Relaxed structures: Sr2CoTcO6

Films of Sr2CoTcO6 with (100) faces were cut to different thicknesses. Each has the bulk's composition, and bare surfaces. The in-plane lattice was held at the bulk's, and all atoms relaxed.

Sr2CoTcO6 (I4/m), spin-polarized, not the ground state, relaxed in PBEsol:
{"group": "I4/m", "cell": {"a": 5.457, "c": 7.887}, "sites": [["Co", "2a", 0, 0, 0], ["O", "4e", 0, 0, 0.2567], ["O", "8h", 0.2082, 0.7187, 0.5], ["Sr", "4d", 0, 0.5, 0.25], ["Tc", "2b", 0, 0, 0.5]]}

The (100) surface of Sr2CoTcO6 (I4/m), 5.5 Å film, spin-polarized, not the ground state, relaxed in r2SCAN:
20
Lattice="5.4856 0 0 0 7.9769 0 0 0 18.1154" pbc="T T F"
O 1.79 0 6.391
O 4.443 3.988 6.894
Sr 0.245 2.085 7.476
Sr 0.245 5.892 7.476
Tc 2.749 0 7.838
O 4.6 0 7.919
O 2.835 1.91 8.106
Co 3.114 3.988 8.088
O 2.835 6.067 8.106
O 1.182 3.988 8.831
O 1.561 0 9.285
Co 5.115 0 10.028
O 5.393 2.079 10.01
O 5.393 5.898 10.01
O 3.628 3.988 10.196
Tc 5.479 3.988 10.278
Sr 2.498 1.903 10.639
Sr 2.498 6.074 10.639
O 3.786 0 11.221
O 0.953 3.988 11.724

The (100) surface of Sr2CoTcO6 (I4/m), 5.5 Å film, spin-polarized, not the ground state, relaxed in PBEsol:
20
Lattice="5.4568 0 0 0 7.8867 0 0 0 18.1154" pbc="T T F"
O 1.781 0 6.466
O 4.396 3.943 6.872
Sr 0.306 2.062 7.467
Sr 0.306 5.824 7.467
Tc 2.788 0 7.903
O 4.641 0 7.919
Co 3.181 3.943 8.149
O 2.855 1.909 8.16
O 2.855 5.977 8.16
O 1.171 3.943 8.791
O 1.558 0 9.325
Co 5.004 0 9.966
O 5.33 2.034 9.955
O 5.33 5.853 9.955
O 3.544 3.943 10.197
Tc 5.398 3.943 10.213
Sr 2.422 1.881 10.648
Sr 2.422 6.006 10.648
O 3.789 0 11.243
O 0.947 3.943 11.649

The (100) surface of Sr2CoTcO6 (I4/m), 8.2 Å film, spin-polarized, not the ground state, relaxed in r2SCAN:
30
Lattice="5.4856 0 0 0 7.9769 0 0 0 20.844" pbc="T T F"
O 1.342 0 6.312
O 4.086 3.988 6.594
O 4.283 0 7.277
Tc 2.501 0 7.573
Sr 5.357 2.119 7.574
Sr 5.357 5.858 7.574
Co 2.799 3.988 7.769
O 2.646 1.892 7.865
O 2.646 6.085 7.865
O 1.085 3.988 8.705
O 1.666 0 9.278
O 3.858 3.988 9.374
Co 0 0 10.422
O 0 1.913 10.422
Sr 2.743 2.035 10.422
Tc 0 3.988 10.422
Sr 2.743 5.942 10.422
O 0 6.064 10.422
O 1.628 3.988 11.47
O 3.819 0 11.566
O 4.401 3.988 12.139
O 2.84 1.892 12.979
O 2.84 6.085 12.979
Co 2.687 3.988 13.075
Tc 2.985 0 13.271
Sr 0.129 2.119 13.27
Sr 0.129 5.858 13.27
O 1.203 0 13.567
O 1.399 3.988 14.25
O 4.143 0 14.532

The (100) surface of Sr2CoTcO6 (I4/m), 8.2 Å film, spin-polarized, not the ground state, relaxed in PBEsol:
30
Lattice="5.4568 0 0 0 7.8867 0 0 0 20.844" pbc="T T F"
O 1.304 0 6.361
O 4.139 3.943 6.64
O 4.248 0 7.154
Tc 2.511 0 7.596
Sr 5.362 2.084 7.559
Sr 5.362 5.803 7.559
Co 2.812 3.943 7.796
O 2.645 1.884 7.891
O 2.645 6.002 7.891
O 1.064 3.943 8.748
O 1.624 0 9.286
O 3.843 3.943 9.423
Co 0 0 10.422
O 0 1.919 10.422
Sr 2.728 1.989 10.422
Tc 0 3.943 10.422
Sr 2.728 5.898 10.422
O 0 5.967 10.422
O 1.614 3.943 11.421
O 3.833 0 11.558
O 4.392 3.943 12.096
O 2.812 1.884 12.953
Co 2.645 3.943 13.048
O 2.812 6.002 12.953
Tc 2.946 0 13.248
Sr 0.095 2.084 13.285
Sr 0.095 5.803 13.285
O 1.209 0 13.69
O 1.318 3.943 14.204
O 4.153 0 14.483

The (100) surface of Sr2CoTcO6 (I4/m), 10.9 Å film, spin-polarized, not the ground state, relaxed in r2SCAN:
40
Lattice="5.4856 0 0 0 7.9769 0 0 0 23.5725" pbc="T T F"
O 1.41 0 6.239
O 4.101 3.988 6.654
O 4.302 0 7.318
Tc 2.506 0 7.552
Sr 5.388 2.098 7.587
Sr 5.388 5.879 7.587
Co 2.799 3.988 7.804
O 2.666 1.879 7.901
O 2.666 6.098 7.901
O 1.083 3.988 8.68
O 1.517 0 9.162
O 3.79 3.988 9.442
O 5.418 2.018 10.305
O 5.418 5.959 10.305
Sr 2.638 1.981 10.446
Tc 5.427 3.988 10.39
Sr 2.638 5.996 10.446
Co 5.478 0 10.516
O 3.816 0 11.468
O 1.514 3.988 11.493
O 1.228 0 12.08
O 4.412 3.988 12.105
Sr 0.105 2.008 13.127
Co 2.75 3.988 13.056
Sr 0.105 5.969 13.127
Tc 2.801 0 13.182
O 2.81 1.971 13.267
O 2.81 6.006 13.267
O 4.438 0 14.13
O 1.225 3.988 14.411
O 1.66 0 14.892
O 0.077 2.109 15.671
O 0.077 5.868 15.671
Co 5.429 0 15.769
Sr 2.84 1.891 15.985
Tc 0.237 3.988 16.02
Sr 2.84 6.086 15.985
O 3.926 3.988 16.255
O 4.128 0 16.919
O 1.333 3.988 17.334

The (100) surface of Sr2CoTcO6 (I4/m), 10.9 Å film, spin-polarized, not the ground state, relaxed in PBEsol:
40
Lattice="5.4568 0 0 0 7.8867 0 0 0 23.5725" pbc="T T F"
O 1.342 0 6.276
O 4.125 3.943 6.72
O 4.248 0 7.228
Tc 2.482 0 7.567
Sr 5.36 2.068 7.613
Sr 5.36 5.819 7.613
Co 2.777 3.943 7.831
O 2.616 1.876 7.911
O 2.616 6.011 7.911
O 1.057 3.943 8.783
O 1.478 0 9.171
O 3.738 3.943 9.501
O 5.354 1.983 10.306
O 5.354 5.903 10.306
Sr 2.596 1.954 10.439
Tc 5.378 3.943 10.406
Sr 2.596 5.933 10.439
Co 0.001 0 10.563
O 3.778 0 11.461
O 1.502 3.943 11.528
O 1.226 0 12.045
O 4.407 3.943 12.112
Co 2.727 3.943 13.009
Sr 0.132 1.989 13.133
Sr 0.132 5.897 13.133
Tc 2.807 0 13.166
O 2.831 1.96 13.267
O 2.831 5.927 13.267
O 4.448 0 14.072
O 1.25 3.943 14.402
O 1.672 0 14.79
Co 5.408 0 15.741
O 0.113 2.067 15.662
O 0.113 5.819 15.662
Sr 2.825 1.876 15.96
Tc 0.246 3.943 16.006
Sr 2.825 6.011 15.96
O 3.937 3.943 16.345
O 4.06 0 16.852
O 1.386 3.943 17.296
